Relaxed surfaces of PbZrO3 (Pbam)

Miller indices refer to the conventional cell with roughly a = 5.9 Å, b = 11.8 Å, c = 8.2 Å. A slab's termination, or an adsorbate's site, needn't be the most stable one. Unless it was free, the lattice is the bulk crystal's, which may come from another functional.

A (100) slab (48 O, 16 Pb and 16 Zr atoms), relaxed in r2SCAN:
80
Lattice="8.219 0 0 0 11.8284 0 0 0 27.4394" pbc="T T F"
O 4.11 7.344 7.37
O 0 7.284 7.451
Zr 2.039 7.219 7.987
Zr 6.18 7.219 7.987
Pb 4.11 9.994 8.083
Pb 0 10.437 8.169
Pb 4.11 1.624 8.886
O 2.22 8.921 8.93
O 5.999 8.921 8.93
O 1.535 11.695 9.193
O 6.684 11.695 9.193
O 2.043 5.92 9.348
O 6.176 5.92 9.348
O 2.467 2.823 9.604
O 5.752 2.823 9.604
Pb 0 1.378 10.238
O 4.11 10.561 10.275
O 0 9.899 10.54
Zr 2.094 4.361 10.769
Zr 6.125 4.361 10.769
Zr 2.034 10.42 10.804
Zr 6.185 10.42 10.804
O 0 4.143 10.962
Pb 4.11 7.39 11.132
O 4.11 4.86 11.224
Pb 0 7.361 11.181
O 2.265 8.774 12.011
O 5.954 8.774 12.011
O 1.819 0.076 12.131
O 6.4 0.076 12.131
O 1.708 5.989 12.289
O 6.511 5.989 12.289
O 2.244 3.217 12.554
O 5.975 3.217 12.554
Pb 0 4.411 13.396
Pb 4.11 4.375 13.511
O 4.11 7.152 13.485
Zr 2.045 1.472 13.626
Zr 6.174 1.472 13.626
O 0 7.8 13.585
Zr 2.045 7.387 13.813
Zr 6.174 7.387 13.813
O 0 1.886 13.854
Pb 4.11 10.289 13.928
O 4.11 1.237 13.954
Pb 0 10.325 14.044
O 2.244 9.131 14.886
O 5.975 9.131 14.886
O 1.708 0.075 15.151
O 6.511 0.075 15.151
O 1.819 5.991 15.308
O 6.4 5.991 15.308
O 2.265 2.86 15.428
O 5.954 2.86 15.428
O 4.11 10.775 16.216
Pb 0 1.447 16.259
Pb 4.11 1.476 16.308
O 0 10.057 16.478
Zr 2.034 4.505 16.635
Zr 6.185 4.505 16.635
Zr 2.094 10.275 16.67
Zr 6.125 10.275 16.67
O 0 3.985 16.9
O 4.11 4.647 17.164
Pb 0 7.292 17.202
O 2.467 8.737 17.835
O 5.752 8.737 17.835
O 2.043 0.006 18.091
O 6.176 0.006 18.091
O 1.535 5.781 18.247
O 6.684 5.781 18.247
O 2.22 3.006 18.51
O 5.999 3.006 18.51
Pb 4.11 7.538 18.553
Pb 0 4.523 19.271
Pb 4.11 4.08 19.357
Zr 2.039 1.305 19.452
Zr 6.18 1.305 19.452
O 0 1.37 19.988
O 4.11 1.43 20.07
